Relaxed structures from a DFT study of these cases:
- As in place of one Mo atom 0.6 Å below the Si-terminated Mo3Si(110) surface
- As in place of one Mo atom 1.5 Å below the Si-terminated Mo3Si(110) surface
- As in place of one Mo atom 2.4 Å below the Si-terminated Mo3Si(110) surface
- As in place of one Mo atom 4.1 Å below the Si-terminated Mo3Si(110) surface

They can include metastable forms, forms that only their symmetry keeps from distorting, and reference structures, such as a clean host or a free molecule. Many lattices were held, and may come from another functional. Learned potentials proposed many of the starting structures, and made any amorphous part.

A slab (1 As, 35 Mo and 16 Si atoms), relaxed in rev-vdW-DF2 with the first 16 atoms held:
52
Lattice="8.4742 0 0 -2.8247 7.9895 0 0 0 23.9" pbc="T T F"
Si 0 0 5.5
Si 4.237 0 5.5
Si -1.412 3.995 5.5
Si 2.825 3.995 5.5
Mo 6.356 1.498 6.365
Mo 0.706 2.497 6.365
Mo 0.706 5.493 6.365
Mo 3.531 6.491 6.365
Mo 2.119 0 7.23
Mo 3.531 1.997 7.23
Mo 4.943 3.995 7.23
Mo -2.119 5.992 7.23
Mo 7.768 0.499 8.095
Mo -0.706 3.495 8.095
Mo 2.119 4.494 8.095
Mo 2.119 7.49 8.095
Si 1.409 2.007 8.927
Si 5.65 1.997 8.949
Si -0.001 5.993 8.924
Si 4.227 5.992 8.927
Mo 3.515 0.525 9.827
Mo 3.55 3.482 9.834
Mo 6.326 4.501 9.827
Mo -2.104 7.48 9.839
Mo -0.698 1.991 10.657
Mo 0.699 4.005 10.668
Mo 2.106 5.995 10.668
Mo 3.54 7.984 10.657
Mo 2.108 1.514 11.539
Mo 4.924 5.497 11.539
Mo -0.693 6.482 11.54
Mo 4.981 2.47 11.607
Si 4.238 0.027 12.393
Si 8.465 0.006 12.438
Si 2.811 4.005 12.414
Si 7.036 3.984 12.393
Mo 6.46 1.424 13.328
Mo 0.591 2.539 13.26
Mo 0.777 5.442 13.294
Mo 3.453 6.585 13.26
Mo 2.139 0.005 14.048
Mo 6.358 5.971 14.048
Mo 3.506 2.025 14.109
Mo 4.909 4.009 14.109
Mo -0.829 3.539 15.023
Mo 2.036 7.591 15.023
Mo 2.194 4.44 15.054
Si 1.276 2.01 15.606
Si 4.18 6.116 15.606
Si 5.682 1.974 15.651
Si 0.05 5.956 15.723
As -1.905 7.339 16.348

A slab (1 As, 35 Mo and 16 Si atoms), relaxed in rev-vdW-DF2 with the first 16 atoms held:
52
Lattice="8.4742 0 0 -2.8247 7.9895 0 0 0 23.9" pbc="T T F"
Si 0 0 5.5
Si 4.237 0 5.5
Si -1.412 3.995 5.5
Si 2.825 3.995 5.5
Mo 6.356 1.498 6.365
Mo 0.706 2.497 6.365
Mo 0.706 5.493 6.365
Mo 3.531 6.491 6.365
Mo 2.119 0 7.23
Mo 3.531 1.997 7.23
Mo 4.943 3.995 7.23
Mo -2.119 5.992 7.23
Mo 7.768 0.499 8.095
Mo -0.706 3.495 8.095
Mo 2.119 4.494 8.095
Mo 2.119 7.49 8.095
Si 1.415 2.005 8.93
Si 5.644 2 8.945
Si 0.005 5.989 8.924
Si 4.229 5.989 8.93
Mo 3.512 0.512 9.83
Mo 3.553 3.481 9.843
Mo 6.334 4.509 9.83
Mo -2.103 7.479 9.822
Mo 6.355 0.001 10.666
Mo 7.765 2 10.658
Mo 0.706 3.999 10.663
Mo 2.115 5.994 10.672
Mo 2.111 1.507 11.546
Mo 4.924 5.506 11.547
Mo -0.702 6.489 11.532
Mo 4.977 2.467 11.595
Si 0.001 0.014 12.36
Si 4.25 0.012 12.416
Si 2.821 4.001 12.41
Si 7.048 3.978 12.391
Mo 0.772 5.441 13.24
Mo 0.602 2.546 13.263
Mo 3.473 6.573 13.301
Mo 6.491 1.407 13.382
Mo 3.51 2.012 14.085
Mo 4.931 3.979 14.072
Mo -2.112 5.974 14.08
Mo -0.713 7.984 14.112
Mo -0.843 3.584 15.03
Mo 2.136 4.465 15.042
Mo 1.958 7.614 15.038
As 7.912 0.094 15.258
Si 1.39 2.108 15.635
Si 0.033 5.963 15.636
Si 5.582 2.048 15.69
Si 4.132 5.839 15.706

A slab (1 As, 35 Mo and 16 Si atoms), relaxed in rev-vdW-DF2 with the first 16 atoms held:
52
Lattice="8.4742 0 0 -2.8247 7.9895 0 0 0 23.9" pbc="T T F"
Si 0 0 5.5
Si 4.237 0 5.5
Si -1.412 3.995 5.5
Si 2.825 3.995 5.5
Mo 6.356 1.498 6.365
Mo 0.706 2.497 6.365
Mo 0.706 5.493 6.365
Mo 3.531 6.491 6.365
Mo 2.119 0 7.23
Mo 3.531 1.997 7.23
Mo 4.943 3.995 7.23
Mo -2.119 5.992 7.23
Mo 7.768 0.499 8.095
Mo -0.706 3.495 8.095
Mo 2.119 4.494 8.095
Mo 2.119 7.49 8.095
Si 1.41 2.004 8.932
Si 5.654 2 8.936
Si 0.002 5.986 8.932
Si 4.233 5.99 8.936
Mo 3.513 0.508 9.828
Mo 3.548 3.485 9.83
Mo 6.339 4.505 9.83
Mo -2.1 7.481 9.828
Mo 6.356 0 10.664
Mo -0.702 1.995 10.675
Mo 0.706 3.995 10.687
Mo 2.115 5.994 10.675
Mo 2.136 1.507 11.547
Mo 4.951 2.481 11.547
Mo 4.935 5.508 11.547
Mo -0.723 6.483 11.547
Si 4.221 0.019 12.435
Si -2.809 7.971 12.435
Si 2.898 4.015 12.453
Si 6.989 3.975 12.452
Mo 0.652 2.567 13.25
Mo 0.76 5.423 13.25
Mo 6.457 1.429 13.262
Mo 3.429 6.56 13.262
Mo 2.118 0 14.073
Mo 3.64 2.127 14.088
Mo 6.247 5.863 14.088
Mo 7.912 0.467 15.054
Mo -0.718 3.517 15.063
Mo 2.13 4.473 15.063
Mo 1.975 7.522 15.054
As 4.943 3.995 15.329
Si 1.443 2.016 15.606
Si -0.03 5.973 15.606
Si 5.795 1.751 15.715
Si 4.092 6.238 15.715

A slab (1 As, 35 Mo and 16 Si atoms), relaxed in rev-vdW-DF2 with the first 16 atoms held:
52
Lattice="8.4742 0 0 -2.8247 7.9895 0 0 0 23.9" pbc="T T F"
Si 0 0 5.5
Si 4.237 0 5.5
Si -1.412 3.995 5.5
Si 2.825 3.995 5.5
Mo 6.356 1.498 6.365
Mo 0.706 2.497 6.365
Mo 0.706 5.493 6.365
Mo 3.531 6.491 6.365
Mo 2.119 0 7.23
Mo 3.531 1.997 7.23
Mo 4.943 3.995 7.23
Mo -2.119 5.992 7.23
Mo 7.768 0.499 8.095
Mo -0.706 3.495 8.095
Mo 2.119 4.494 8.095
Mo 2.119 7.49 8.095
Si 1.415 2.008 8.935
Si 0.007 5.987 8.922
Si 4.228 5.986 8.935
Si 5.643 2.002 8.959
Mo 3.513 0.516 9.834
Mo 6.334 4.506 9.834
Mo -2.093 7.472 9.799
Mo 3.551 3.482 9.851
Mo -0.691 2.002 10.646
Mo 3.531 7.974 10.646
Mo 0.702 4.006 10.668
Mo 2.107 5.992 10.668
Mo -0.687 6.478 11.535
Mo 2.097 1.526 11.56
Mo 4.973 2.476 11.631
Mo 4.91 5.504 11.56
Si -2.717 7.914 12.346
Si 4.15 0.005 12.419
Si 2.807 4.007 12.405
Si 7.028 4.075 12.42
As 6.605 1.32 13.061
Mo 0.585 2.6 13.269
Mo 0.769 5.449 13.29
Mo 3.393 6.572 13.268
Mo 2.077 0.033 14.124
Mo 3.426 2.061 14.13
Mo 4.848 4.073 14.13
Mo 6.311 6.02 14.124
Mo 7.794 0.482 15.013
Mo -0.802 3.634 15.071
Mo 2.168 4.459 15.127
Mo 1.956 7.535 15.071
Si 5.704 1.959 15.463
Si 1.258 2.068 15.66
Si 0.028 5.973 15.663
Si 4.12 6.114 15.659

A slab (1 As, 35 Mo and 16 Si atoms), relaxed in rev-vdW-DF2 with the first 16 atoms held:
52
Lattice="8.4742 0 0 -2.8247 7.9895 0 0 0 23.9" pbc="T T F"
Si 0 0 5.5
Si 4.237 0 5.5
Si -1.412 3.995 5.5
Si 2.825 3.995 5.5
Mo 6.356 1.498 6.365
Mo 0.706 2.497 6.365
Mo 0.706 5.493 6.365
Mo 3.531 6.491 6.365
Mo 2.119 0 7.23
Mo 3.531 1.997 7.23
Mo 4.943 3.995 7.23
Mo -2.119 5.992 7.23
Mo 7.768 0.499 8.095
Mo -0.706 3.495 8.095
Mo 2.119 4.494 8.095
Mo 2.119 7.49 8.095
Si 1.418 2.022 8.941
Si 5.64 1.983 8.885
Si 0.012 5.993 8.927
Si 4.219 5.97 8.942
Mo 3.482 0.514 9.817
Mo 6.353 4.547 9.823
Mo -2.109 7.489 9.819
Mo 3.567 3.457 9.896
Mo 3.529 7.976 10.649
Mo 7.754 2.014 10.66
Mo 0.688 4.01 10.669
Mo 2.101 6.009 10.674
Mo 2.073 1.522 11.548
Mo -0.717 6.549 11.546
As 5.177 2.8 11.568
Mo 4.925 5.551 11.57
Si 8.431 0.049 12.416
Si 4.208 0.072 12.401
Si 2.765 4.014 12.439
Si -1.311 4.156 12.475
Mo 6.354 1.445 13.229
Mo 0.583 2.586 13.274
Mo 0.791 5.515 13.291
Mo 3.416 6.589 13.272
Mo 2.073 0.043 14.115
Mo 4.882 4.068 14.113
Mo 6.31 6.057 14.134
Mo 3.441 2.045 14.159
Mo 7.793 0.497 15.082
Mo -0.812 3.588 15.068
Mo 2.137 4.501 15.113
Mo 2.012 7.589 15.085
Si 5.666 2.012 15.589
Si 1.3 2.081 15.66
Si 0.023 5.997 15.662
Si 4.125 6.089 15.658
